Relaxed point defects in Cu2GeS3 (Cc)

Each is one defect in a periodic cell, named by the atoms that it adds and removes. Nearby atoms may have rearranged, and its site needn't be the most stable one. Unless it was free, the lattice is the bulk crystal's, which may come from another functional.

One interstitial F atom (Cu16FGe8S24, charge -1), relaxed in r2SCAN:
49
Lattice="-5.3153 -5.6061 6.089 5.3153 -5.6061 -6.089 7.5296 -5.6061 6.0921" pbc="T T T"
Cu 4.221 -6.568 -3.046
S 6.379 -6.659 -2.324
S 3.267 -4.66 -2.289
S 3.224 -8.438 -2.245
Cu 0.04 -10.286 0.033
Cu 6.408 -10.22 0.045
Cu 3.28 -8.462 0.044
Cu 9.678 -8.478 0.033
Cu 3.204 -4.662 0.007
Cu 0.03 -2.826 0.032
Ge 0.097 -6.611 0.145
Ge 6.586 -6.497 0.057
S 2.231 -6.565 0.736
S 2.2 -2.781 0.747
S 8.585 -10.292 0.838
S 5.435 -8.327 0.774
S 2.176 -10.269 0.87
S 5.31 -4.664 0.909
Cu 5.415 -8.36 3.034
Cu 2.178 -6.522 3.024
Cu 2.216 -2.835 3.02
Cu 8.601 -13.994 3.089
Cu 5.377 -12.143 3.078
Cu -1.048 -8.368 3.062
Ge 8.664 -10.221 3.191
Ge -0.956 -4.623 3.195
Ge 5.427 -4.621 3.201
Ge 2.208 -10.242 3.372
S 4.337 -14.012 3.848
S 4.426 -10.235 3.792
S 1.091 -8.33 3.779
S 1.172 -4.669 3.834
S 7.543 -12.148 3.878
S 7.55 -8.422 3.851
S -2.095 -6.527 3.887
S 4.32 -6.544 3.885
F 2.096 -10.387 5.35
Cu 4.411 -10.298 6.15
Cu 1.085 -8.35 6.129
Ge 4.397 -6.6 6.243
Ge -2.033 -6.537 6.252
S 6.52 -14.026 6.869
S 3.376 -12.24 6.937
S 6.524 -10.282 6.938
S 3.313 -8.389 6.903
S 6.526 -6.555 6.851
S 0.094 -6.51 6.877
Cu 3.269 -12.156 9.2
S 2.248 -10.268 9.917
